Relaxed structures from a DFT study of interstitial H near the interface of SiO2 on Si(111)

They can include metastable forms and reference structures, such as a clean host or a free molecule. Learned potentials proposed many of the starting structures, and made any amorphous part.

A periodic cell (H7O85Si182, charge +1), relaxed in r2SCAN:
274
Lattice="11.5491 0 0 0 13.3358 0 -0.2515 0.7446 30.4363" pbc="T T T"
Si 7.595 0.215 0.649
Si 9.499 3.638 0.553
Si 1.967 3.471 0.732
Si 0.019 6.894 0.721
Si 3.742 6.927 0.723
Si 1.852 10.26 0.698
Si 5.605 10.341 0.67
Si 9.594 10.268 0.656
Si 11.432 0.253 0.826
Si 3.798 0.403 0.789
Si 5.659 3.607 0.807
Si 7.607 6.853 0.837
Si 7.589 9.173 1.32
Si 7.624 2.467 1.402
Si 11.446 2.53 1.378
Si 1.879 12.5 1.431
Si 1.886 5.728 1.494
Si 9.6 5.813 1.486
Si 3.757 9.149 1.503
Si 11.488 9.133 1.474
Si 5.673 12.517 1.516
Si 9.499 12.459 1.519
Si 5.648 5.822 1.576
Si 3.813 2.509 1.763
Si 7.618 9.157 3.735
Si 7.635 2.472 3.792
Si 11.467 2.479 3.788
Si 9.58 5.8 3.84
Si 11.474 9.137 3.83
Si 1.848 12.493 3.816
Si 1.868 5.772 3.854
Si 5.679 5.819 3.908
Si 3.773 9.147 3.852
Si 5.691 12.498 3.869
Si 9.541 12.475 3.87
Si 3.789 2.49 4.05
Si 9.549 1.373 4.611
Si 7.634 4.698 4.601
Si 11.483 4.684 4.635
Si 1.848 8.015 4.608
Si 9.531 8.04 4.59
Si 5.712 8.058 4.622
Si 3.762 11.373 4.633
Si 7.61 11.351 4.613
Si 11.479 11.363 4.613
Si 1.82 1.362 4.652
Si 5.737 1.365 4.684
Si 3.774 4.721 4.733
Si 1.83 1.357 7.015
Si 5.728 1.361 7.026
Si 9.555 1.37 6.977
Si 7.639 4.705 6.963
Si 11.485 4.691 6.989
Si 1.855 8.026 6.965
Si 9.545 8.038 6.965
Si 5.715 8.052 6.982
Si 3.769 11.374 6.996
Si 7.63 11.356 6.976
Si 11.476 11.367 6.974
Si 3.781 4.712 7.059
Si 7.644 0.238 7.777
Si 11.456 0.242 7.792
Si 3.777 0.26 7.788
Si 1.848 3.585 7.793
Si 5.726 3.594 7.774
Si 9.551 3.592 7.759
Si 3.784 6.943 7.779
Si 7.626 6.926 7.772
Si 11.477 6.925 7.752
Si 1.84 10.245 7.758
Si 5.701 10.267 7.778
Si 9.555 10.255 7.771
Si 1.855 3.589 10.141
Si 5.737 3.593 10.118
Si 9.558 3.597 10.109
Si -0.056 6.929 10.117
Si 3.788 6.932 10.127
Si 7.63 6.931 10.14
Si 1.837 10.239 10.113
Si 5.709 10.266 10.137
Si 9.562 10.261 10.14
Si 7.639 13.574 10.13
Si 3.782 0.261 10.157
Si 11.456 13.577 10.152
Si -0.085 2.478 10.896
Si 3.804 2.51 10.897
Si 7.652 2.461 10.896
Si 1.868 5.814 10.917
Si 5.698 5.805 10.919
Si 9.568 5.824 10.889
Si 3.772 9.153 10.89
Si 7.637 9.16 10.925
Si 1.843 12.455 10.893
Si 5.712 12.481 10.941
Si -0.082 9.135 10.951
Si 9.533 12.472 10.972
Si -0.074 2.481 13.24
Si 3.824 2.537 13.245
Si 7.672 2.457 13.245
Si 9.59 5.829 13.237
Si 3.77 9.151 13.231
Si 1.839 12.44 13.24
Si 1.885 5.813 13.281
Si 5.697 5.794 13.28
Si -0.09 9.127 13.331
Si 7.646 9.165 13.29
Si 5.714 12.482 13.31
Si 9.511 12.481 13.348
Si 1.893 1.366 13.853
Si 7.672 4.692 13.943
Si 5.723 1.399 14.029
Si -0.048 4.7 14.029
Si 5.703 8.041 13.961
Si 3.774 11.355 14.038
Si 9.58 1.382 14.129
Si 1.874 8.031 14.064
Si 9.518 8.008 14.137
Si -0.111 11.367 14.08
Si 3.777 4.724 14.19
Si 7.596 11.351 14.204
Si 1.937 1.344 16.138
Si 7.704 4.657 16.258
Si 5.7 8.041 16.278
Si 5.722 1.41 16.372
Si -0.013 4.714 16.378
Si 1.89 8.036 16.42
Si 3.747 11.342 16.387
Si 11.385 11.361 16.439
Si 9.613 1.405 16.523
Si 9.483 7.944 16.533
Si 3.782 4.731 16.638
Si 7.556 11.331 16.631
Si 3.807 13.583 17.043
Si 1.775 10.274 17.114
Si 0.077 13.621 17.081
Si 1.821 3.455 17.155
Si 5.81 3.638 17.164
Si 9.626 3.676 17.248
Si 7.457 6.789 17.168
Si -0.033 6.928 17.177
Si 7.613 13.646 17.186
Si 3.86 7.046 17.32
Si 5.564 10.153 17.293
Si 9.502 10.159 17.317
H 3.762 13.618 18.523
O 0.554 0.459 18.664
O 1.526 3.009 18.736
O 6.926 6.468 18.725
O 1.659 10.312 18.749
O 7.424 0.547 18.812
O 6.155 3.869 18.773
O 9.745 3.908 18.889
O 4.143 7.431 18.926
O 5.25 9.844 18.908
O 9.574 9.933 18.965
Si 0.168 6.827 19.506
Si 1.206 1.647 19.554
Si 6.574 5.168 19.658
H 1.204 5.838 19.888
Si 4.543 8.717 19.869
O 10.249 6.288 20.047
O 0.603 8.287 20.127
O 7.99 11.672 20.063
Si 9.532 4.83 20.217
Si 1.622 9.557 20.168
Si 8.041 13.279 20.16
O 2.556 1.118 20.27
Si 8.914 10.382 20.37
O 9.553 13.795 20.351
O 7.938 4.897 20.482
O 3.148 9.18 20.545
O 0.141 1.927 20.732
O 5.318 5.372 20.675
O 5.541 8.477 21.148
O 7.997 9.246 21.057
O 1.127 10.64 21.255
Si 10.653 0.907 21.437
O 10.053 10.747 21.436
O 7.219 13.767 21.429
O 4.793 1.416 21.544
O 10.166 4.179 21.537
Si 3.195 1.489 21.694
O -0.125 12.918 21.944
Si 6.719 9.166 22.047
Si -0.113 11.306 22.021
O 2.741 2.982 22.147
Si 5.201 5.52 22.28
Si 6.049 0.886 22.397
O 1.396 6.804 22.577
O 6.307 10.64 22.587
O 10.029 1.788 22.657
O 6.653 6.101 22.677
O 3.951 6.452 22.759
O 2.679 13.792 22.845
Si 10.453 3.352 22.875
H 0.589 7.179 22.934
O 5.129 4.116 23.087
O 0.442 3.429 23.278
O 5.571 13.003 23.319
O 6.635 2.02 23.374
Si 2.011 3.404 23.537
O 7.109 8.422 23.458
Si 2.563 6.352 23.608
O -0.014 10.876 23.568
Si 6.037 11.575 23.87
Si 7.031 6.906 24.009
Si 6.012 3.279 24.142
O 9.705 4.02 24.132
O 2.467 4.823 24.099
Si 2.293 0.72 24.399
O 8.427 6.341 24.644
O 2.373 2.307 24.674
O 0.758 13.635 24.656
O 7.23 4.066 24.827
O 4.823 11.05 24.794
O 7.337 11.748 24.844
H 9.852 13.091 24.831
O 2.296 10.875 24.944
O 5.798 6.624 25.049
O 2.377 7.18 25.001
Si 0.714 10.591 24.964
Si 8.652 4.774 25.059
O 0.556 9.036 25.31
O 5.05 2.834 25.365
O 3.3 13.245 25.367
Si 3.547 11.657 25.575
Si 11.109 13.066 25.568
Si 1.468 7.953 26.087
O 0.02 11.581 26.053
Si 7.527 11.968 26.435
O 9.114 4.651 26.615
Si 5.724 6.29 26.634
O 7.494 13.536 26.837
O 10.929 0.661 26.897
Si 5.089 3.26 26.919
O 8.942 11.311 26.895
O 5.78 4.724 27.041
O 0.345 7.136 26.953
O 7.02 7.08 27.159
O 2.462 8.616 27.186
O 6.368 11.224 27.248
O 3.761 11.436 27.169
O 4.348 6.815 27.261
O 3.608 3.28 27.552
O 5.921 2.156 27.753
O 8.505 2.387 27.789
O 10.644 9.393 27.815
O 10.915 3.159 27.93
Si 9.379 3.726 27.906
Si 7.292 1.349 27.953
Si -0.043 1.677 27.97
O 1.537 1.735 28.043
Si 3.743 8.089 28.025
Si 5.015 10.833 28
O 9.461 7.073 28.062
Si 10.908 7.793 28.065
O 4.881 9.229 28.076
Si 9.328 10.301 28.097
Si 7.968 7.651 28.299
O 8.094 9.27 28.329
Si 2.714 2.643 28.718
H 10.486 13.371 29.194
O 9.141 4.459 29.328
O 7.352 0.724 29.444
O 10.959 0.862 29.417
O 9.529 11.217 29.434
O 0.005 7.593 29.525
O 3.341 7.663 29.52
O 5.078 11.397 29.505
O 3.553 1.589 29.622
O 2.021 3.842 29.572
H 1.61 10.983 29.64
O 7.279 7.206 29.674
H 5.243 4.357 29.762

A periodic cell (H7O85Si182, charge +1), relaxed in r2SCAN:
274
Lattice="11.5491 0 0 0 13.3358 0 -0.2515 0.7446 30.4363" pbc="T T T"
Si 9.53 3.625 0.534
Si 7.634 0.217 0.621
Si 5.581 10.321 0.649
Si 11.365 0.31 0.667
Si 4.117 0.598 0.691
Si 1.946 3.474 0.703
Si 0 6.867 0.717
Si 3.738 6.926 0.714
Si 1.784 10.175 0.704
Si 9.564 10.258 0.651
Si 5.696 3.644 0.796
Si 7.608 6.857 0.822
H 2.853 12.96 0.95
Si 7.569 9.169 1.328
Si 7.644 2.467 1.386
Si 11.454 2.523 1.42
Si 1.881 5.725 1.486
Si 9.585 5.793 1.477
Si 3.734 9.146 1.507
Si 11.423 9.084 1.5
Si 5.748 12.488 1.51
Si 9.519 12.459 1.485
Si 5.653 5.846 1.579
Si 1.539 12.333 1.56
Si 3.82 2.599 1.763
Si 7.599 9.154 3.738
Si 7.639 2.474 3.78
Si 11.457 2.495 3.805
Si 1.859 5.766 3.85
Si 9.571 5.797 3.833
Si 11.455 9.124 3.849
Si 9.528 12.481 3.84
Si 5.673 5.818 3.91
Si 3.757 9.138 3.855
Si 1.817 12.48 3.889
Si 5.678 12.503 3.867
Si 3.789 2.481 4.051
Si 9.544 1.37 4.611
Si 7.629 4.695 4.601
Si 11.473 4.693 4.648
Si 1.834 8.007 4.615
Si 9.509 8.032 4.599
Si 5.699 8.055 4.63
Si 11.433 11.349 4.641
Si 3.756 11.362 4.635
Si 7.604 11.352 4.606
Si 1.806 1.373 4.659
Si 5.743 1.369 4.679
Si 3.766 4.719 4.732
Si 1.824 1.358 7.021
Si 5.721 1.359 7.024
Si 9.545 1.368 6.976
Si 7.63 4.701 6.964
Si 11.475 4.697 6.998
Si 1.844 8.021 6.97
Si 5.701 8.05 6.989
Si 9.529 8.032 6.972
Si 3.761 11.372 6.999
Si 7.617 11.357 6.972
Si 11.453 11.361 6.995
Si 3.772 4.709 7.059
Si 7.635 0.236 7.777
Si 11.445 0.243 7.795
Si 3.77 0.259 7.79
Si 1.838 3.586 7.798
Si 5.717 3.591 7.774
Si 9.542 3.59 7.76
Si 3.772 6.939 7.783
Si 7.612 6.921 7.778
Si 11.464 6.927 7.761
Si 1.829 10.242 7.758
Si 9.533 10.248 7.781
Si 5.692 10.265 7.781
Si 1.847 3.588 10.145
Si 5.728 3.59 10.119
Si 9.548 3.595 10.11
Si -0.066 6.929 10.123
Si 3.778 6.928 10.131
Si 7.618 6.927 10.145
Si 1.828 10.238 10.114
Si 5.699 10.265 10.139
Si 9.547 10.258 10.147
Si 7.629 13.572 10.131
Si 3.774 0.259 10.159
Si 11.447 13.577 10.154
Si 3.796 2.508 10.899
Si 7.643 2.459 10.897
Si 11.455 2.477 10.899
Si 1.858 5.812 10.921
Si 5.687 5.801 10.923
Si 9.559 5.821 10.89
Si 3.762 9.151 10.891
Si 7.625 9.156 10.931
Si 1.834 12.454 10.892
Si 5.703 12.479 10.944
Si 11.457 9.135 10.953
Si 9.523 12.471 10.974
Si -0.083 2.479 13.242
Si 3.815 2.535 13.247
Si 7.663 2.455 13.245
Si 9.581 5.825 13.237
Si 3.761 9.149 13.231
Si 1.83 12.438 13.239
Si 1.877 5.811 13.285
Si 5.687 5.791 13.283
Si -0.099 9.127 13.331
Si 7.636 9.163 13.294
Si 5.706 12.48 13.312
Si 9.502 12.48 13.349
Si 1.885 1.364 13.855
Si 7.663 4.69 13.942
Si 5.715 1.397 14.031
Si -0.056 4.698 14.032
Si 5.692 8.039 13.962
Si 3.766 11.353 14.038
Si 9.571 1.381 14.13
Si 1.865 8.03 14.065
Si 9.51 8.006 14.134
Si 11.43 11.366 14.079
Si 3.767 4.722 14.195
Si 7.588 11.35 14.208
Si 1.929 1.343 16.139
Si 7.697 4.655 16.256
Si 5.693 8.04 16.279
Si 5.714 1.409 16.373
Si -0.019 4.713 16.38
Si 1.883 8.035 16.42
Si 3.74 11.341 16.385
Si 11.378 11.36 16.437
Si 9.606 1.405 16.523
Si 9.479 7.941 16.527
Si 3.774 4.73 16.644
Si 7.552 11.331 16.636
Si 3.799 13.581 17.043
Si 1.768 10.273 17.112
Si 0.068 13.619 17.08
Si 1.813 3.452 17.16
Si 5.804 3.638 17.164
Si 9.619 3.676 17.248
Si 7.453 6.789 17.162
Si -0.039 6.928 17.178
Si 7.607 13.648 17.187
Si 3.853 7.047 17.321
Si 5.557 10.154 17.292
Si 9.499 10.154 17.313
H 3.755 13.614 18.523
O 1.516 3.001 18.737
O 6.927 6.469 18.717
O 1.65 10.312 18.745
O 0.542 13.79 18.662
O 7.42 0.554 18.811
O 6.156 3.87 18.77
O 9.738 3.909 18.887
O 4.135 7.437 18.925
O 5.239 9.849 18.905
O 9.582 9.913 18.958
Si 0.162 6.829 19.509
Si 1.196 1.638 19.558
Si 6.572 5.171 19.653
H 1.199 5.84 19.886
Si 4.534 8.723 19.869
O 10.243 6.29 20.043
O 8.002 11.665 20.021
O 0.596 8.289 20.126
Si 9.528 4.83 20.218
Si 1.613 9.563 20.169
Si 8.038 13.27 20.154
O 2.546 1.104 20.266
Si 8.915 10.375 20.357
O 9.542 13.801 20.358
O 7.934 4.9 20.48
O 3.138 9.186 20.543
O 0.133 1.92 20.735
O 5.311 5.386 20.659
O 7.988 9.248 21.041
O 5.533 8.488 21.146
O 1.116 10.649 21.248
Si 10.642 0.907 21.449
O 10.046 10.745 21.428
O 7.204 13.718 21.427
O 4.787 1.387 21.53
O 10.166 4.179 21.532
Si 3.189 1.469 21.691
Si 6.715 9.177 22.039
Si -0.124 11.303 22.027
O -0.142 12.916 21.954
O 2.748 2.966 22.141
Si 5.196 5.531 22.265
Si 6.043 0.87 22.391
O 1.382 6.788 22.582
O 6.308 10.655 22.574
O 10.023 1.797 22.662
O 6.644 6.121 22.658
O 3.941 6.455 22.745
O 2.671 13.776 22.841
Si 10.458 3.358 22.876
H 0.578 7.162 22.948
O 5.135 4.121 23.057
O 6.643 2.024 23.334
O 0.452 3.428 23.259
O 5.568 13.008 23.341
O 7.107 8.437 23.449
Si 2.018 3.39 23.531
Si 2.558 6.34 23.604
O -0.025 10.851 23.564
Si 6.038 11.573 23.872
Si 7.029 6.917 23.994
Si 6.023 3.282 24.106
O 9.726 4.045 24.13
O 2.481 4.809 24.09
Si 2.286 0.704 24.398
O 8.425 6.352 24.626
O 2.374 2.292 24.666
O 0.759 13.607 24.655
O 7.242 4.072 24.782
O 4.824 11.032 24.788
O 7.338 11.737 24.843
O 2.294 10.863 24.921
H 9.863 13.088 24.872
Si 8.656 4.786 25.048
O 5.793 6.637 25.032
O 2.377 7.164 25
Si 0.709 10.585 24.962
O 5.063 2.835 25.329
O 0.561 9.026 25.309
O 3.306 13.232 25.357
Si 3.542 11.643 25.559
Si 11.121 13.069 25.613
Si 1.471 7.943 26.083
O 0.028 11.565 26.058
Si 7.539 11.973 26.432
O 9.095 4.668 26.607
Si 5.736 6.283 26.612
O 7.511 13.544 26.817
O 10.969 0.659 26.923
Si 5.111 3.266 26.881
O 8.943 11.302 26.891
O 5.818 4.719 27.003
O 0.354 7.125 26.958
O 7.036 7.057 27.14
O 2.474 8.602 27.179
O 3.751 11.414 27.154
O 4.364 6.797 27.264
O 6.368 11.252 27.256
O 3.634 3.35 27.519
O 5.925 2.152 27.717
O 8.505 2.408 27.791
O 10.95 3.171 27.817
O 10.639 9.375 27.796
Si 7.308 1.359 27.929
Si 9.426 3.72 27.872
Si -0.026 1.669 28.03
O 1.582 1.767 27.959
Si 3.758 8.08 28.01
Si 5.013 10.826 27.979
O 9.468 7.053 28.082
Si 10.91 7.783 28.061
O 4.898 9.219 28.054
Si 9.319 10.279 28.081
Si 7.971 7.634 28.282
O 8.078 9.247 28.273
Si 2.714 2.683 28.643
O 9.208 4.442 29.315
O 7.315 0.736 29.426
O 11.075 1.065 29.467
O 0.01 7.601 29.528
O 3.357 7.669 29.513
O 9.486 11.124 29.451
O 5.044 11.379 29.495
O 3.623 1.656 29.553
O 2.022 3.845 29.553
O 7.271 7.208 29.662
H 1.531 10.997 29.651
H 5.249 4.385 29.755

A periodic cell (H7O85Si182, charge +1), relaxed in r2SCAN:
274
Lattice="11.5491 0 0 0 13.3358 0 -0.2515 0.7446 30.4363" pbc="T T T"
Si 9.513 3.678 0.526
Si 7.597 0.219 0.615
Si 11.079 0.488 0.58
Si 9.596 10.239 0.627
Si 1.975 3.463 0.699
Si 0.036 6.896 0.702
Si 3.771 6.917 0.713
Si 1.894 10.188 0.691
Si 5.623 10.332 0.666
Si 3.866 0.414 0.757
Si 5.679 3.606 0.781
Si 7.617 6.866 0.821
H 0.913 13.09 0.952
Si 7.599 9.17 1.337
Si 7.648 2.473 1.373
Si 11.445 2.61 1.431
Si 1.904 5.723 1.469
Si 9.607 5.838 1.474
Si 3.802 9.12 1.528
Si 11.497 9.129 1.471
Si 9.47 12.429 1.483
Si 5.706 12.511 1.508
Si 5.673 5.813 1.563
Si 2.166 12.339 1.552
Si 3.827 2.515 1.734
Si 7.631 9.156 3.743
Si 7.654 2.477 3.769
Si 11.476 2.492 3.814
Si 1.885 5.768 3.836
Si 9.595 5.801 3.829
Si 11.491 9.13 3.826
Si 9.56 12.485 3.837
Si 5.696 5.817 3.897
Si 3.792 9.14 3.871
Si 1.883 12.478 3.883
Si 5.713 12.5 3.864
Si 3.811 2.489 4.027
Si 9.557 1.375 4.605
Si 7.65 4.698 4.593
Si 11.499 4.697 4.642
Si 1.862 8.007 4.608
Si 9.545 8.038 4.589
Si 5.731 8.05 4.631
Si 7.636 11.355 4.607
Si 11.483 11.355 4.607
Si 1.843 1.373 4.65
Si 5.758 1.369 4.671
Si 3.79 4.72 4.72
Si 3.806 11.361 4.665
Si 1.846 1.36 7.013
Si 5.742 1.364 7.016
Si 9.565 1.369 6.971
Si -0.051 4.7 6.993
Si 3.793 4.711 7.048
Si 7.652 4.704 6.956
Si 1.867 8.023 6.964
Si 5.729 8.048 6.988
Si 9.559 8.039 6.964
Si 3.793 11.371 7.019
Si 7.646 11.36 6.972
Si 11.486 11.368 6.969
Si 7.655 0.24 7.774
Si 11.468 0.245 7.784
Si 3.793 0.265 7.788
Si 1.86 3.588 7.79
Si 5.738 3.596 7.767
Si 9.564 3.593 7.753
Si -0.061 6.93 7.758
Si 3.795 6.94 7.777
Si 7.641 6.924 7.772
Si 1.851 10.244 7.754
Si 5.724 10.263 7.785
Si 9.567 10.256 7.77
Si 1.864 3.591 10.138
Si 5.745 3.595 10.113
Si 9.566 3.598 10.104
Si -0.047 6.933 10.12
Si 3.796 6.931 10.125
Si 7.64 6.931 10.14
Si 1.845 10.241 10.11
Si 5.723 10.266 10.141
Si 9.57 10.264 10.139
Si -0.084 13.58 10.146
Si 7.647 13.577 10.126
Si 3.792 0.265 10.157
Si -0.076 2.48 10.892
Si 3.813 2.514 10.896
Si 7.66 2.464 10.892
Si 1.876 5.815 10.917
Si 5.706 5.806 10.917
Si 9.578 5.824 10.888
Si 3.78 9.154 10.885
Si 7.649 9.16 10.927
Si 1.851 12.459 10.887
Si 5.721 12.483 10.94
Si -0.074 9.139 10.951
Si 9.541 12.475 10.967
Si -0.07 2.484 13.237
Si 3.827 2.542 13.243
Si 7.675 2.461 13.24
Si 9.595 5.83 13.236
Si 3.774 9.154 13.226
Si 1.842 12.444 13.235
Si 1.89 5.815 13.281
Si 5.7 5.797 13.278
Si -0.087 9.132 13.329
Si 7.653 9.167 13.29
Si 5.719 12.485 13.307
Si 9.515 12.486 13.343
Si 1.897 1.369 13.851
Si 7.675 4.696 13.938
Si 5.726 1.403 14.025
Si -0.044 4.702 14.03
Si 5.706 8.045 13.957
Si 3.777 11.359 14.031
Si 9.583 1.387 14.124
Si 1.877 8.035 14.06
Si 9.523 8.011 14.136
Si -0.109 11.371 14.075
Si 3.78 4.728 14.192
Si 7.601 11.355 14.202
Si 1.935 1.348 16.136
Si 7.702 4.662 16.252
Si 5.699 8.047 16.274
Si 5.72 1.415 16.367
Si -0.013 4.718 16.378
Si 1.889 8.04 16.415
Si 3.745 11.349 16.379
Si 11.381 11.366 16.434
Si 9.612 1.412 16.518
Si 9.485 7.946 16.53
Si 3.78 4.736 16.64
Si 7.558 11.336 16.629
Si 3.805 13.588 17.04
Si 1.772 10.28 17.103
Si 0.073 13.626 17.077
Si 1.819 3.458 17.158
Si 5.81 3.642 17.16
Si 9.622 3.684 17.246
Si 7.456 6.794 17.161
Si -0.032 6.932 17.177
Si 7.612 13.653 17.179
Si 3.858 7.054 17.316
Si 5.561 10.161 17.285
Si 9.5 10.16 17.317
H 3.761 13.622 18.52
O 0.541 0.463 18.66
O 1.521 3.008 18.735
O 6.922 6.473 18.714
O 1.65 10.321 18.736
O 7.42 0.558 18.802
O 6.161 3.871 18.766
O 9.732 3.919 18.885
O 4.136 7.447 18.92
O 5.238 9.859 18.898
O 9.571 9.925 18.964
Si 0.161 6.837 19.51
Si 1.192 1.647 19.557
Si 6.568 5.175 19.651
H 1.196 5.851 19.897
Si 4.53 8.735 19.862
O 10.239 6.3 20.038
O 7.992 11.676 20.031
O 0.591 8.301 20.121
Si 9.522 4.841 20.215
Si 1.608 9.575 20.16
Si 8.03 13.282 20.151
O 2.537 1.111 20.273
Si 8.908 10.388 20.365
O 9.535 13.809 20.355
O 7.929 4.911 20.481
O 3.133 9.196 20.535
O 0.123 1.934 20.728
O 5.301 5.382 20.652
O 5.525 8.504 21.141
O 7.981 9.264 21.057
O 1.112 10.664 21.236
Si 10.635 0.919 21.443
O 10.043 10.758 21.432
O 7.188 13.743 21.414
O 4.773 1.419 21.536
O 10.159 4.19 21.531
Si 3.174 1.486 21.698
O -0.144 12.93 21.948
Si 6.697 9.197 22.042
Si -0.124 11.317 22.021
O 2.713 2.979 22.144
Si 5.171 5.535 22.257
Si 6.034 0.897 22.386
O 1.355 6.809 22.589
O 6.289 10.676 22.573
O 10.011 1.805 22.657
O 6.613 6.135 22.657
O 3.914 6.462 22.725
Si 10.434 3.368 22.877
O 2.667 13.791 22.851
H 0.56 7.196 22.963
O 5.101 4.131 23.061
O 6.64 2.053 23.324
O 0.421 3.446 23.281
O 5.562 13.035 23.338
Si 1.991 3.407 23.536
O 7.067 8.453 23.456
Si 2.541 6.356 23.597
O -0.011 10.867 23.558
Si 6.028 11.599 23.87
Si 6.993 6.932 23.992
Si 5.993 3.291 24.107
O 9.676 4.046 24.122
O 2.458 4.827 24.088
Si 2.272 0.723 24.405
O 8.399 6.373 24.605
O 2.351 2.311 24.672
O 0.745 13.624 24.652
O 7.195 4.102 24.79
O 4.819 11.066 24.797
O 7.332 11.761 24.835
H 9.851 13.062 24.813
O 2.295 10.881 24.942
Si 8.616 4.809 25.034
O 5.768 6.641 25.041
O 2.386 7.186 24.993
Si 0.711 10.599 24.963
O 5.036 2.808 25.32
O 0.563 9.039 25.303
O 3.289 13.257 25.372
Si 3.539 11.67 25.576
Si 11.091 13.071 25.582
Si 1.476 7.958 26.077
O 0.016 11.58 26.051
Si 7.545 11.998 26.422
O 9.042 4.714 26.594
Si 5.704 6.258 26.616
O 7.546 13.569 26.807
O 10.888 0.675 26.879
Si 5.058 3.22 26.88
O 0.359 7.13 26.943
O 8.945 11.31 26.867
O 5.73 4.69 27.001
O 7.03 6.982 27.155
O 2.471 8.62 27.178
O 3.758 11.444 27.171
O 4.349 6.805 27.273
O 6.374 11.296 27.262
O 3.585 3.238 27.528
O 5.897 2.12 27.71
O 10.913 3.218 27.721
O 8.463 2.46 27.802
Si 9.392 3.767 27.85
O 10.636 9.375 27.774
Si 7.301 1.369 27.926
Si -0.115 1.707 27.965
O 1.489 1.729 27.976
Si 10.915 7.786 28.046
Si 3.763 8.105 28.004
O 4.913 9.235 28.013
Si 9.308 10.27 28.045
Si 5.025 10.844 27.982
O 9.474 7.053 28.071
O 8.065 9.233 28.197
Si 7.97 7.62 28.261
Si 2.661 2.598 28.668
O 9.226 4.475 29.306
O 7.324 0.736 29.419
O 10.873 1.169 29.405
O 9.467 11.101 29.426
O 1.998 3.805 29.549
O 0.021 7.612 29.51
O 3.374 7.717 29.516
O 5.065 11.361 29.509
O 3.495 1.543 29.594
H 1.683 10.995 29.638
H 5.26 4.362 29.736
O 7.289 7.231 29.66
